Relaxed structures: amorphous Al54Ti35Nb11 oxide

A learned potential made each cell by melting and quenching, and DFT then relaxed it at 0 K.

A cell of the glass, with its volume free (Al20Nb4O66Ti13), relaxed in r2SCAN+rVV10:
103
Lattice="10.5923 0 0 0 10.5923 0 0 0 10.5923" pbc="T T T"
O 1.317 5.104 0.03
O 6.194 4.883 0.118
Al 5.399 1.2 0.231
Ti 0.055 2.117 0.166
Ti 2.725 10.48 0.156
Al 5.956 6.634 0.497
O 1.801 1.572 0.581
O 7.361 7.757 0.601
O 9.825 3.734 0.701
O 4.078 6.322 0.732
O 3.677 3.735 0.842
Al 0.187 6.183 1.181
O 10.217 9.822 1.235
O 4.001 0.842 1.392
O 6.19 2.476 1.438
Al 5.327 4.027 1.411
O 1.492 7.323 1.637
Nb 3.379 7.803 1.808
O 10.268 1.822 2.032
Ti 2.763 2.553 2.022
O 9.71 7.523 2.148
O 2.241 9.62 2.175
Al 7.887 7.46 2.345
O 4.662 9.015 2.312
Al 9.56 0.354 2.416
O 6.261 6.476 2.37
Al 10.154 3.543 2.507
Ti 0.54 8.716 2.644
O 7.918 0.746 2.664
O 1.419 3.37 2.675
O 10.419 5.273 2.712
Al 7.164 2.31 2.917
O 5.032 4.323 3.116
Ti 4.042 0.019 3.277
O 7.531 8.847 3.37
O 5.648 0.554 3.534
O 8.635 3.244 3.521
O 3.671 6.824 3.472
O 3.58 2.054 3.674
O 10.35 10.177 3.782
Ti 5.19 6.058 3.929
Al 10.043 6.398 4.002
Al 7.144 10.406 3.987
O 8.32 6.664 4.058
O 0.65 7.765 4.227
O 6.402 2.678 4.518
Al 4.683 3.2 4.653
O 3.719 9.766 4.909
Al 7.556 8.016 4.985
O 8.271 0.586 5.28
O 4.526 4.94 5.375
Ti 8.109 3.039 5.472
O 6.119 6.99 5.487
O 6.449 9.54 5.479
O 0.009 5.865 5.607
Ti 9.926 10.107 5.657
O 8.961 8.655 5.922
O 7.747 4.729 5.969
Ti 1.09 7.473 6.213
O 1.093 9.454 6.219
O 2.692 6.59 6.321
O 4.164 2.93 6.444
O 9.717 3.018 6.426
Ti 4.666 9.479 6.425
O 1.773 4.165 6.705
Al 0.035 4.503 6.723
Ti 7.008 0.297 6.884
Ti 6.785 5.881 6.93
O 5.1 0.632 6.985
O 7.385 2.166 6.99
Nb 3.364 4.941 7.054
O 10.193 0.533 7.278
O 2.393 1.132 7.585
O 3.586 8.772 7.668
Al 1.204 10.464 7.688
O 0.408 7.543 7.834
O 6.259 9.168 7.819
O 5.714 4.83 7.96
O 7.861 6.803 7.993
Nb 3.924 1.984 8.07
O 10.023 5.234 8.156
Ti 9.001 1.991 8.271
O 7.88 0.293 8.436
Al 9.537 6.942 8.699
O 3.271 3.671 8.808
O 3.322 6.101 8.79
O 0.104 2.902 9.06
O 8.14 3.349 9.115
Al 3.857 7.777 9.082
Al 6.475 3.851 9.258
O 9.053 8.699 9.349
O 5.518 2.366 9.432
O 1.161 10.087 9.446
Nb 7.068 9 9.529
O 3.943 0.517 9.596
O 5.549 7.615 9.608
Al 10.318 4.598 9.762
O 9.471 0.945 10.025
Al 10.108 9.875 10.081
Al 3.015 4.957 10.201
O 9.715 6.246 10.355
O 3.199 8.652 10.495
O 6.428 10.353 10.587

A cell of the glass, with its volume free (Al20Nb4O66Ti13), relaxed in r2SCAN+rVV10:
103
Lattice="10.655 0 0 0 10.655 0 0 0 10.655" pbc="T T T"
O 9.575 7.978 0.029
Al 2.518 8.235 0.452
O 10.098 0.324 0.673
Al 3.062 0.826 0.731
Al 10.031 4.085 0.814
O 7.542 2.062 0.915
O 4.182 7.649 1.054
O 2.155 9.889 1.086
O 7.99 9.908 1.276
Al 7.144 3.727 1.431
O 1.13 4.34 1.351
Al 6.16 10.03 1.415
O 5.721 4.891 1.622
O 8.609 4.744 1.656
O 4.669 0.285 1.765
Ti 8.956 1.258 1.813
O 2.508 1.799 2.163
O 10.228 2.575 2.196
O 2.038 7.797 2.424
Al 1.266 3.009 2.521
Al 3.744 7.372 2.754
Ti 8.283 8.848 2.948
O 6.388 9.061 2.91
Ti 1.423 9.418 2.86
O 8.447 7.094 3.039
O 4.673 3.053 3.22
O 10.185 9.372 3.15
O 8.244 0.711 3.335
O 7.382 3.347 3.26
Al 5.067 4.75 3.264
Nb 4.149 1.34 3.415
O 3.665 5.799 3.537
Ti 7.99 5.314 3.567
O 2.823 10.386 3.639
O 6.329 5.598 4.12
O 4.399 8.264 4.079
O 5.767 0.547 4.247
O 1.553 3.492 4.151
Ti 7.44 1.989 4.595
O 8.18 9.229 4.803
O 1.218 9.173 4.869
Nb 5.703 9.309 4.88
Al 10.081 9.135 4.988
O 3.46 1.508 5.21
O 8.674 4.895 5.19
Al 3.14 5.789 5.298
Ti 2.432 10.473 5.54
O 8.898 1.932 5.637
O 1.125 1.173 5.742
O 6.241 2.698 5.709
Ti 2.124 2.955 5.725
O 3.727 4.157 5.653
O 1.559 6.254 5.676
O 9.685 7.652 5.916
O 6.41 7.82 5.943
O 4.184 9.728 6.09
Al 10.188 1.219 6.532
O 4.145 6.592 6.544
Al 0.216 6.56 6.646
O 9.985 10.049 6.594
Al 5.013 3.401 6.697
O 6.824 10.156 6.692
Ti 8.085 8.496 6.762
O 0.912 3.554 6.863
Ti 8.162 4.868 6.932
O 6.064 4.748 7.324
O 2.076 9.764 7.348
O 9.933 5.298 7.425
O 7.724 6.631 7.473
Nb 5.698 6.664 7.476
O 3.748 2.763 7.74
Al 0.467 9.303 7.829
Al 3.722 9.42 7.949
O 8.496 3.488 8.115
O 10.484 1.751 8.164
O 0.374 7.562 8.173
O 5.33 8.48 8.216
O 6.398 1.875 8.366
O 4.573 0.193 8.526
Ti 10.528 3.735 8.452
O 8.131 8.986 8.52
Nb 6.398 10.539 8.513
O 1.551 3.92 9.294
O 10.62 10.07 9.273
Ti 3.153 2.74 9.43
Ti 7.66 2.47 9.488
O 5.465 6.424 9.544
O 3.284 8.626 9.54
O 7.998 0.56 9.552
Al 0.143 1.155 9.845
Al 10.6 6.892 9.801
O 10.212 5.207 10.016
Al 4.938 8.073 10.039
O 1.887 1.387 10.089
O 9.82 2.752 10.229
O 6.715 3.938 10.248
Ti 9.039 9.619 10.265
O 3.619 4.557 10.378
O 5.977 9.453 10.424
Al 5.306 4.967 10.549
O 4.229 1.98 10.59
Al 1.929 5.056 10.605
O 1.581 6.804 10.57

A cell of the glass, with its volume free (Al20Nb4O66Ti13), relaxed in r2SCAN+rVV10:
103
Lattice="10.5788 0 0 0 10.5788 0 0 0 10.5788" pbc="T T T"
Ti 0.422 5.495 0.192
O 7.651 5.125 0.278
Al 2.38 7.572 0.361
Al 7.956 6.915 0.547
Al 9.962 8.721 0.5
O 9.748 6.831 0.645
O 8.332 2.044 0.682
O 7.989 8.808 0.708
Ti 7.133 3.414 0.813
O 10.205 4.029 0.839
O 4.703 5.01 0.78
O 0.777 1.624 0.855
O 5.312 7.97 0.855
Al 9.878 2.28 1.585
O 5.836 2.837 2.026
O 2.335 7.947 2.07
O 1.079 5.593 2.169
O 7.451 6.807 2.231
Nb 6.304 8.681 2.258
O 10.487 9.159 2.285
O 2.527 0.31 2.384
O 3.118 3.218 2.366
Ti 4.537 4.416 2.401
O 5.773 10.467 2.372
O 8.45 3.848 2.608
Al 10.312 4.585 2.611
O 9.326 1.062 2.809
Ti 1.935 2 2.786
O 0.243 2.964 3.081
Al 5.828 1.437 3.182
Al 2.118 6.557 3.174
Ti 1.824 9.487 3.225
O 3.684 5.849 3.396
Ti 7.744 5.584 3.549
O 7.872 9.179 3.473
O 5.944 5.048 3.561
Ti 9.517 10.069 3.588
O 9.724 5.565 3.914
O 5.604 7.909 3.884
O 7.285 1.667 4.13
Ti 8.651 2.694 4.264
O 4.741 1.833 4.492
O 2.893 9.005 4.519
O 0.57 10.326 4.548
O 2.178 1.771 4.628
Al 4.974 6.309 4.624
O 7.73 6.864 4.799
O 1.394 6.958 4.764
O 7.947 4.158 5.228
Al 0.073 5.934 5.339
Ti 7.148 8.804 5.266
O 9.823 1.915 5.522
O 3.637 4.159 5.626
O 8.637 9.989 5.653
Al 0.889 1.179 5.789
O 5.851 9.818 5.855
Nb 3.765 2.384 5.951
O 3.865 6.766 6.045
Al 2.59 7.998 5.97
O 5.934 5.509 6.091
O 0.622 4.531 6.194
Al 7.722 6.2 6.457
Al 6.849 3.796 6.637
O 9.574 6.583 6.582
O 7.479 2.131 6.866
O 2.008 2.265 6.909
O 7.272 7.837 6.92
Nb 8.802 0.836 7.01
Al 4.334 5.275 7.024
O 3.255 9.263 7.158
O 5.196 3.449 7.339
Al 4.864 9.916 7.298
O 0.141 0.508 7.354
O 1.331 7.909 7.39
O 4.538 1.09 7.47
Ti 1.371 3.927 7.675
O 7.636 4.984 7.785
O 2.883 4.855 8.1
Ti 10.412 7.126 8.135
O 7.896 10.195 8.286
Al 7.432 8.493 8.52
Al 2.225 8.968 8.62
O 5.655 8.987 8.601
O 9.089 1.649 8.888
Ti 5.15 2.203 8.948
O 0.224 5.494 8.904
O 4.968 5.839 8.894
O 9.169 8.082 8.927
O 0.766 2.922 9.088
O 1.965 0.036 9.251
Al 6.727 5.254 9.272
Nb 0.53 1.111 9.562
O 6.947 7.075 9.598
O 3.806 3.006 9.74
O 6.405 3.504 9.661
Al 5.129 7.662 9.657
O 3.413 8.101 9.652
Al 3.667 4.818 9.825
O 6.24 0.982 9.903
Ti 8.026 0.568 9.95
O 0.953 8.233 10.102
O 9.812 10.38 10.371
O 2.328 5.806 10.567

A cell of the glass, with its volume free (Al20Nb4O66Ti13), relaxed in r2SCAN+rVV10:
103
Lattice="10.4056 0 0 0 10.4056 0 0 0 10.4056" pbc="T T T"
O 6.442 1.124 0.069
O 0.519 6.597 0.097
Al 1.88 2.204 0.241
Al 6.909 4.794 0.163
O 7.795 6.331 0.322
Ti 3.635 5.003 0.414
Ti 4.679 1.696 0.522
O 0.203 2.628 0.529
O 3.271 6.854 0.539
O 1.497 9.166 0.575
O 8.168 3.563 0.714
Ti 9.92 4.444 0.711
O 3.238 3.14 0.886
O 8.779 0.763 1.242
Al 0.672 7.807 1.324
O 7.787 8.49 1.359
Al 7.433 2.041 1.54
O 4.442 0.114 1.575
Al 2.644 10.191 1.608
O 5.724 2.755 1.684
Al 5.867 9.399 1.717
O 0.978 4.332 2.037
O 6.478 5.135 2.021
O 1.846 1.322 2.116
O 9.375 5.841 2.208
O 3.977 5.222 2.294
Nb 7.633 6.646 2.391
O 5.37 7.811 2.405
O 10.271 8.802 2.53
Al 8.684 9.663 2.461
O 1.537 6.914 2.627
Ti 3.671 7.116 2.57
O 6.903 0.096 2.698
Al 5.164 3.974 2.932
O 2.78 8.925 2.892
Ti 2.132 2.932 3.068
O 7.944 2.607 3.269
O 3.779 2.884 3.523
Ti 0.488 5.485 3.525
O 7.958 8.083 3.739
Al 1.202 8.454 3.742
O 9.132 0.226 3.959
Al 7.598 1.054 4.002
O 7.612 5.783 4.211
O 1.795 4.597 4.374
O 3.711 6.716 4.413
O 5.997 3.849 4.462
Al 7.892 4.01 4.49
O 9.721 4.348 4.536
O 1.059 2.196 4.566
O 0.432 7.184 4.813
Al 0.109 0.762 4.858
O 1.334 9.903 4.865
O 6.53 1.275 5.292
Ti 7.556 7.257 5.425
Al 0.771 3.661 5.541
O 4.297 9.243 5.637
Al 5.816 2.865 5.911
O 6.974 8.992 5.923
Ti 4.05 7.362 5.997
Al 2.634 9.766 6.072
O 5.919 6.505 6.17
O 9.682 1.237 6.348
O 4.443 1.546 6.306
O 7.627 3.48 6.286
O 2.291 8.038 6.383
Ti 5.822 10.26 6.351
O 8.868 6.694 6.584
Nb 0.241 7.443 6.747
O 9.722 9.14 6.741
O 2.236 3.686 6.768
O 10.229 3.803 7.029
O 4.958 3.902 7.17
O 2.42 0.41 7.482
O 7.119 0.702 7.645
Nb 3.378 2.409 7.622
Nb 9.011 0.189 7.72
O 1.055 6.018 7.708
Ti 5.715 5.537 7.837
Ti 8.605 3.621 7.894
O 4.096 6.653 7.862
O 5.227 9.66 8.073
Al 1.121 4.23 8.275
O 0.809 8.295 8.518
O 7.261 4.645 8.696
O 8.741 2.052 8.846
O 6.333 7.14 8.765
O 1.784 2.621 8.904
Al 4.828 8.125 8.937
O 4.472 2.171 9.121
O 3.122 8.539 9.127
O 8.049 9.322 9.118
Ti 1.822 9.843 9.143
O 0.013 0.29 9.151
Al 6.502 10.307 9.18
O 9.97 4.491 9.322
Ti 1.93 6.906 9.343
O 2.364 5.01 9.449
O 5.206 4.933 9.959
Al 7.398 7.917 10.021
O 2.761 0.685 10.301
Al 9.585 1.408 10.271
O 5.797 8.926 10.349

A cell of the glass, with its volume free (Al20Nb4O66Ti13), relaxed in r2SCAN+rVV10:
103
Lattice="10.4926 0 0 0 10.4926 0 0 0 10.4926" pbc="T T T"
O 4.303 3.72 0.063
Nb 3.349 5.195 0.074
Al 8.139 2.58 0.229
Al 4.04 1.935 0.347
O 2.24 1.896 0.46
O 7.627 6.553 0.486
Ti 6.862 8.277 0.479
O 8.869 9.072 0.523
Nb 0.525 1.319 0.593
O 4.143 0.112 0.822
Ti 0.334 4.488 0.792
O 5.097 8.112 0.943
O 8.949 1.201 1.273
O 6.66 10.032 1.258
Ti 9.407 7.098 1.416
O 7.48 3.423 1.614
O 2.007 4.756 1.74
O 4.195 5.866 1.74
O 5.065 2.121 1.849
O 2.707 8.497 1.829
O 0.609 10.44 1.779
O 9.455 5.237 1.903
O 0.416 2.873 1.994
Al 5.353 0.384 2.166
Ti 8.247 10.311 2.233
Al 4.07 7.554 2.289
O 7.899 8.089 2.333
O 0.093 7.753 2.517
Al 1.241 9.042 2.62
Al 6.387 2.809 2.935
Al 8.025 4.715 2.906
O 6.892 0.915 3.179
Nb 1.76 3.445 3.311
O 6.234 4.721 3.263
Al 4.626 5.311 3.411
O 4.603 10.374 3.698
O 2.236 1.743 3.833
O 8.267 3.291 3.955
O 4.177 6.973 3.957
O 8.942 9.721 3.953
O 3.516 4.117 4.075
O 8.63 6.064 4.142
Ti 8.016 7.864 4.229
O 1.554 9.63 4.21
O 6.317 8.02 4.334
O 0.617 4.394 4.363
Al 3.02 0.168 4.523
O 5.538 2.511 4.557
Ti 5.889 0.813 5.126
Al 10.151 5.722 5.114
O 0.543 7.167 5.36
O 7.816 1.123 5.501
Ti 8.912 2.784 5.516
O 10.415 1.77 5.629
Al 4.083 3.14 5.591
Ti 4.753 8.04 5.581
O 3.287 9.153 5.673
O 3.827 1.253 5.762
Al 1.438 8.612 5.793
Ti 9.091 10.186 5.777
O 8.33 8.453 6.045
O 5.752 9.609 6.245
O 9.383 4.547 6.289
O 5.141 4.302 6.444
O 0.199 9.845 6.506
O 2.495 3.333 6.606
O 3.705 6.842 6.684
Al 1.241 2.05 6.801
O 6.099 7.198 6.871
O 5.755 1.43 7.093
Al 6.988 8.72 7.287
O 8.285 2.682 7.356
Ti 5.049 5.716 7.481
O 2.041 0.704 7.62
O 1.797 8.404 7.607
O 8.069 10.303 7.576
Ti 4.055 0.61 7.702
Al 7.256 1.392 7.925
O 0.973 5.944 7.925
O 0.433 3.172 7.956
Al 1.823 4.322 8.038
Al 2.54 6.906 8.051
Ti 9.233 4.008 8.169
Al 0.93 9.82 8.287
O 3.353 5.195 8.415
O 8.741 5.886 8.507
O 9.947 8.63 8.702
O 4.294 9.504 8.688
Al 10.198 6.885 8.77
O 4.192 1.629 9.089
O 5.671 5.795 9.213
O 7.101 8.661 9.151
O 10.303 0.583 9.33
Ti 8.764 9.971 9.426
O 7.708 3.841 9.452
O 7.606 1.197 9.631
Al 7.325 5.528 9.604
O 3.055 7.171 9.822
O 1.665 4.407 9.894
O 1.796 9.747 9.938
O 9.877 3.175 10.299
Nb 3.444 9.103 10.311
O 10.481 6.445 10.487

A cell of the glass, with its volume free (Al20Nb4O66Ti13), relaxed in r2SCAN+rVV10:
103
Lattice="10.4937 0 0 0 10.4937 0 0 0 10.4937" pbc="T T T"
O 1.713 6.5 0.04
O 7.205 7.528 0.093
O 3.313 1.834 0.337
O 0.531 1.959 0.309
O 4.621 6.536 0.342
Al 7.423 3.527 0.373
Nb 3.581 10.124 0.427
O 6.233 2.223 0.528
O 10.228 8.251 0.485
Al 0.42 9.878 0.502
O 9.968 5.643 0.58
O 3.385 8.491 1.113
Ti 8.363 8.879 1.104
O 1.853 0.07 1.277
Al 1.168 5.441 1.404
O 9.554 10.489 1.389
Al 9.579 1.793 1.49
Al 1.837 2.055 1.541
O 2.052 3.922 1.519
O 4.868 0.172 1.703
O 4.73 3.905 1.729
Al 6.51 1.074 1.794
O 7.769 4.556 1.803
Al 4.262 7.14 2.004
O 7.143 9.86 1.988
Al 9.034 5.816 2.092
O 8.076 1.862 2.431
O 2.81 6.226 2.634
O 8.244 7.341 2.624
O 0.191 2.463 2.746
O 5.775 6.192 2.727
Al 3.263 3.908 2.868
Ti 6.2 4.496 3.018
O 0.104 5.404 3.018
O 5.073 8.287 3.103
O 2.821 2.114 3.162
Al 5.352 10.004 3.4
O 6.132 1.173 3.574
O 0.872 7.961 3.65
Ti 6.68 7.529 3.91
Ti 7.968 0.962 4.13
O 4.593 4.219 4.09
Ti 1.719 6.457 4.2
O 9.171 10.069 4.198
Ti 0.271 3.55 4.275
O 2.077 4.434 4.267
O 7.234 4.691 4.453
O 1.253 10.43 4.469
O 4.012 10.367 4.457
O 6.625 9.333 4.606
Nb 2.666 0.986 4.862
O 9.058 2.358 4.949
Nb 10.423 8.97 5.038
O 3.223 6.41 5.545
O 6.211 6.827 5.527
O 9.036 7.726 5.527
O 1.135 2.48 5.565
Ti 3.691 4.476 5.662
O 10.326 4.63 5.763
O 7.271 0.944 5.933
O 3.906 2.552 5.929
O 0.935 7.153 5.99
Al 6.828 5.124 6.135
Al 6.335 9.792 6.304
O 2.69 0.18 6.733
Ti 8.434 2.266 6.688
O 5.079 5.052 6.736
O 6.948 3.347 6.783
O 4.867 8.717 6.803
O 0.076 9.753 6.867
Ti 5.391 2.26 6.974
O 2.338 4.529 7.045
Ti 9.593 6.593 6.957
Al 4.843 6.954 6.954
Ti 0.794 3.549 7.074
Al 1.981 6.307 7.142
O 5.297 0.49 7.203
O 8.131 5.682 7.157
O 7.504 9.185 7.496
Al 3.992 9.91 7.809
Al 1.366 0.131 7.928
O 9.574 3.297 7.918
O 8.815 0.968 8.01
O 1.143 1.95 8.118
O 3.295 6.947 8.124
O 0.539 5.865 8.208
Al 9.167 9.613 8.267
O 5.945 7 8.457
O 9.585 7.791 8.465
O 4.946 2.537 8.639
Ti 6.619 8.711 9.09
O 2.662 9.964 9.058
Ti 10.028 1.906 9.194
O 0.102 10.373 9.283
O 5.062 9.64 9.469
O 3.456 4.54 9.612
Al 3.247 6.27 9.761
Al 0.034 6.843 9.798
O 6.375 4.53 9.932
O 8.071 9.649 9.852
Al 6.156 6.225 10.025
Nb 4.476 3.231 10.357
O 8.792 2.576 10.479
